Relaxed surfaces of TiAl (Pm-3m)

Miller indices refer to the conventional cell with roughly a = 3.2 Å. A slab's termination, or an adsorbate's site, needn't be the most stable one. Unless it was free, the lattice is the bulk crystal's, which may come from another functional.

A (211) slab (12 Al and 12 Ti atoms), relaxed in r2SCAN with the first 8 atoms held:
24
Lattice="4.4852 0 0 0 5.4932 0 0 0 28.9424" pbc="T T F"
Al 0 0.916 12.529
Ti 0 3.662 12.529
Ti 2.243 1.831 13.824
Al 2.243 4.578 13.824
Ti 0 0 15.119
Al 0 2.747 15.119
Al 2.243 0.916 16.413
Ti 2.243 3.662 16.413
Ti 0 5.363 7.429
Al 0 2.73 7.535
Al 2.243 1.22 8.294
Ti 2.243 4.018 8.531
Ti 0 1.275 9.876
Al 0 4.067 9.927
Al 2.243 2.596 11.056
Ti 2.243 5.348 11.165
Ti 0 1.976 17.778
Al 0 4.728 17.887
Al 2.243 3.257 19.016
Ti 2.243 0.556 19.066
Ti 0 3.307 20.412
Al 0 0.611 20.649
Al 2.243 4.594 21.407
Ti 2.243 1.961 21.513

A (211) slab (24 Al and 24 Ti atoms), relaxed in r2SCAN with the first 20 atoms held:
48
Lattice="5.4932 0 0 0 8.9704 0 0 0 30.2372" pbc="T T F"
Ti 1.831 0 12.529
Al 4.578 0 12.529
Ti 1.831 4.485 12.529
Al 4.578 4.485 12.529
Ti 0 2.243 13.824
Al 2.747 2.243 13.824
Ti 0 6.728 13.824
Al 2.747 6.728 13.824
Al 0.916 0 15.119
Ti 3.662 0 15.119
Al 0.916 4.485 15.119
Ti 3.662 4.485 15.119
Ti 1.831 2.243 16.413
Al 4.578 2.243 16.413
Ti 1.831 6.728 16.413
Al 4.578 6.728 16.413
Ti 0 0 17.708
Al 2.747 0 17.708
Ti 0 4.485 17.708
Al 2.747 4.485 17.708
Al 0.692 0 7.628
Ti 3.349 0 7.579
Ti 1.906 2.325 8.637
Al 4.678 2.401 8.615
Ti 1.906 6.646 8.637
Al 4.678 6.57 8.615
Al 3.226 4.485 9.655
Al 1.973 0 9.928
Ti 4.637 0 9.92
Ti 0.525 4.485 9.958
Al 0.584 2.081 11.138
Al 0.584 6.889 11.138
Ti 3.321 2.262 11.178
Ti 3.321 6.709 11.178
Ti 4.003 2.223 19.06
Al 1.247 2.404 19.099
Al 1.247 6.566 19.099
Ti 4.003 6.747 19.06
Ti 1.306 0 20.279
Ti 2.687 4.485 20.317
Al 5.351 4.485 20.309
Al 4.098 0 20.582
Al 2.646 2.085 21.623
Ti 5.418 2.16 21.6
Ti 5.418 6.81 21.6
Al 2.646 6.886 21.623
Al 1.139 4.485 22.609
Ti 3.975 4.485 22.658

A (110) slab (7 Al and 7 Ti atoms), relaxed in r2SCAN with the first 6 atoms held:
14
Lattice="3.1715 0 0 0 4.4852 0 0 0 28.1556" pbc="T T F"
Ti 0 0 11.835
Al 1.586 2.243 11.835
Al 1.586 0 14.078
Ti 0 2.243 14.078
Ti 0 0 16.32
Al 1.586 2.243 16.32
Al 1.586 2.243 7.124
Ti 0 0 7.422
Ti 0 2.243 9.544
Al 1.586 0 9.623
Al 1.586 0 18.533
Ti 0 2.243 18.612
Ti 0 0 20.734
Al 1.586 2.243 21.031

A (100) slab (5 Al and 5 Ti atoms), relaxed in r2SCAN with the first 4 atoms held:
10
Lattice="3.1715 0 0 0 3.1715 0 0 0 28.9718" pbc="T T F"
Al 1.586 1.586 12.107
Ti 0 0 13.693
Al 1.586 1.586 15.279
Ti 0 0 16.865
Ti 0 0 7.412
Al 1.586 1.586 8.914
Ti 0 0 10.498
Al 1.586 1.586 18.456
Ti 0 0 20.062
Al 1.586 1.586 21.533

A (310) slab (15 Al and 15 Ti atoms), relaxed in r2SCAN with the first 10 atoms held:
30
Lattice="3.1715 0 0 0 10.0292 0 0 0 28.7409" pbc="T T F"
Al 1.586 0 12.365
Ti 0 5.015 12.365
Ti 0 2.006 13.368
Al 1.586 7.02 13.368
Al 1.586 4.012 14.37
Ti 0 9.026 14.37
Al 1.586 1.003 15.373
Ti 0 6.018 15.373
Ti 0 3.009 16.376
Al 1.586 8.023 16.376
Al 1.586 4.986 7.504
Ti 0 10.028 7.614
Al 1.586 2.129 8.056
Ti 0 7.026 8.165
Ti 0 3.907 9.428
Al 1.586 8.866 9.434
Ti 0 0.98 10.242
Al 1.586 6.051 10.238
Al 1.586 2.949 11.407
Ti 0 7.982 11.424
Ti 0 0.042 17.317
Al 1.586 5.074 17.334
Al 1.586 1.973 18.503
Ti 0 7.044 18.499
Ti 0 4.117 19.312
Al 1.586 9.186 19.307
Ti 0 0.998 20.576
Al 1.586 5.894 20.685
Ti 0 8.025 21.126
Al 1.586 3.038 21.236
